Relaxed surfaces of SnHf3O8 (P1)

Miller indices refer to the conventional cell with roughly a = 5.1 Å, b = 5.1 Å, c = 5.4 Å, alpha = 89.7°, beta = 97.0°, gamma = 88.2°. A slab's termination, or an adsorbate's site, needn't be the most stable one. Unless it was free, the lattice is the bulk crystal's, which may come from another functional.

A (-111) slab (12 Hf, 32 O and 4 Sn atoms), relaxed in r2SCAN with the first 21 atoms held:
48
Lattice="6.9662 0 0 -3.4128 6.4864 0 0 0 26.6941" pbc="T T F"
O 5.497 0.224 10.99
Hf 0.007 5.749 11.467
Hf 5.248 2.25 11.677
O 3.34 1.267 11.823
O 3.825 3.785 11.773
Sn 2.001 2.779 11.904
Hf 3.66 5.776 12.045
O 0.366 1.64 12.4
O 1.514 4.702 12.536
O -1.4 5.513 13.003
O 5.17 2.126 13.691
O 3.187 6.165 14.007
O 2.211 2.67 14.086
Hf 0.133 1.708 14.562
Hf 1.962 4.695 14.772
O 0.054 3.712 14.918
O 0.54 6.23 14.868
Sn -1.285 5.224 14.999
Hf 3.787 1.735 15.141
O 4.046 4.086 15.496
O 1.641 0.661 15.632
O 1.419 3.543 7.508
O 3.169 1.152 7.925
O -1.695 4.387 7.964
O 0.027 1.342 8.393
Hf 3.144 3.326 8.4
O 3.086 5.422 8.568
Hf -1.853 6.327 8.582
Sn 5.121 0.427 8.822
Hf -0.069 3.395 8.846
O 0.248 5.581 9.372
O 4.854 2.334 9.513
O 1.864 3.015 9.927
O -1.955 6.205 10.558
O -0.471 3.713 10.949
O 5.703 1.431 16.115
O 1.852 4.563 16.777
O 3.279 2.16 17.084
O -1.128 5.117 17.201
Hf 2.079 0.647 17.723
Hf 3.783 4.143 17.791
Sn 5.716 1.198 18.105
O 0.694 2.157 18.096
O -3.215 6.221 18.224
Hf 0.632 4.213 18.264
O 4.011 0.048 18.561
O 5.309 3.072 18.731
O 2.339 4.067 19.196

A (001) slab (6 Hf, 16 O and 2 Sn atoms), relaxed in r2SCAN with the first 9 atoms held:
24
Lattice="5.0919 0 0 0.1409 5.1322 0 0 0 25.1461" pbc="T T F"
O 4.144 4.647 10.713
Hf 0.106 1.181 11.138
Hf 2.725 3.466 11.526
O 1.567 5.072 12.028
O 3.597 1.771 12.294
O 1.082 2.343 12.852
O 3.563 4.211 13.36
Hf 2.336 0.824 13.774
Sn 5.009 3.179 14.322
O 1.029 2.79 7.676
O 3.436 0.006 7.911
Hf 2.249 1.502 8.581
Sn 4.897 3.927 8.795
O 0.953 0.239 9.366
O 3.819 2.347 9.642
O 1.345 2.583 10.291
O 1.107 4.759 14.751
O 3.781 1.707 15.021
O 1.266 1.993 15.685
O 4.066 4.139 16.039
Hf 0.109 0.453 16.587
Hf 2.748 2.898 16.776
O 1.54 4.366 17.493
O 3.938 1.614 17.679

A (11-1) slab (12 Hf, 32 O and 4 Sn atoms), relaxed in r2SCAN with the first 21 atoms held:
48
Lattice="6.9662 0 0 -3.159 6.3931 0 0 0 26.8475" pbc="T T F"
O 1.943 3.755 11.143
Sn 1.733 1.615 11.582
O 4.902 3.508 11.768
Hf 3.519 5.01 11.785
O -1.541 6.003 11.8
Hf -0.134 4.456 11.955
Hf 4.98 1.527 12.151
O 0.099 2.38 12.56
O 1.373 5.753 12.702
O 3.072 1.914 13.066
O 3.685 5.243 13.781
O -0.634 4.425 14.059
O 5.229 1.368 14.283
Sn 1.86 5.621 14.723
O 1.222 1.121 14.908
Hf -0.161 2.623 14.926
O 1.745 3.616 14.941
Hf 3.152 2.069 15.096
Hf -1.859 5.533 15.291
O 0.225 6.386 15.701
O 4.659 3.366 15.843
O 0.187 3.701 7.514
O 2.951 2.736 7.851
O -1.558 6.15 8.038
O 1.694 5.958 8.38
Sn -1.511 4.046 8.494
Hf 3.316 0.99 8.653
O 5.319 1.999 8.657
Hf 1.636 3.898 8.849
Hf 6.708 0.445 8.91
O 3.77 4.767 9.476
O 1.208 1.774 9.607
O -0.186 4.433 9.966
O 3.564 1.2 10.641
O 6.206 0.422 10.909
O 3.169 5.972 16.257
O 0.006 2.817 16.919
O 2.687 2.087 17.15
O -1.605 5.336 17.384
Hf 3.022 0.284 17.956
Sn 5.134 3.223 17.964
Hf 3.297 6.06 18.208
O 4.956 1.217 18.331
O 1.321 5.218 18.273
Hf 1.31 3.12 18.448
O 3.454 4.068 18.794
O 1.258 0.941 18.944
O -0.409 3.405 19.364

A (111) slab (12 Hf, 32 O and 4 Sn atoms), relaxed in r2SCAN with the first 20 atoms held:
48
Lattice="7.131 0 0 3.0255 6.7489 0 0 0 25.8639" pbc="T T F"
O 4.031 5.951 10.686
O 8.006 5.194 10.838
Hf 6.042 6.017 11.279
Hf 4.312 2.521 11.504
Sn 9.416 6.517 11.529
Hf 7.673 2.947 11.587
O 5.848 3.89 11.619
O 2.501 3.173 12.115
O 4.565 0.592 12.426
O 7.538 1.181 12.551
O 2.61 5.623 13.313
O 5.546 6.027 13.345
O 7.627 3.719 13.593
O 4.471 2.962 13.745
Hf 2.506 3.785 14.185
Hf 0.777 0.289 14.41
Sn 5.881 4.284 14.435
Hf 4.138 0.715 14.493
O 2.313 1.658 14.525
O 6.097 0.941 15.022
O 6.808 3.319 7.501
O 2.624 3.854 7.734
O 4.619 1.351 7.823
O 1.322 0.677 8.045
Hf 6.51 1.562 8.419
Sn 2.885 1.962 8.543
Hf 7.876 4.584 8.583
O 9.323 6.152 8.649
Hf 4.019 5.231 8.719
O 6.045 5.395 9.18
O 8.143 2.844 9.628
O 4.032 3.405 9.719
O 3.128 1.098 10.43
O 6.097 1.527 10.496
O 4.037 5.095 15.379
O 7.016 5.707 15.516
O 6.099 3.403 16.23
O 1.91 3.866 16.198
O 4.069 1.434 16.648
O 0.98 0.704 16.667
Hf 6.14 1.517 17.013
Sn 2.279 2.201 17.299
Hf 7.299 4.789 17.327
Hf 3.698 5.18 17.39
O 8.987 6.173 17.727
O 7.529 2.767 18.14
O 5.579 5.456 18.051
O 3.368 3.495 18.367
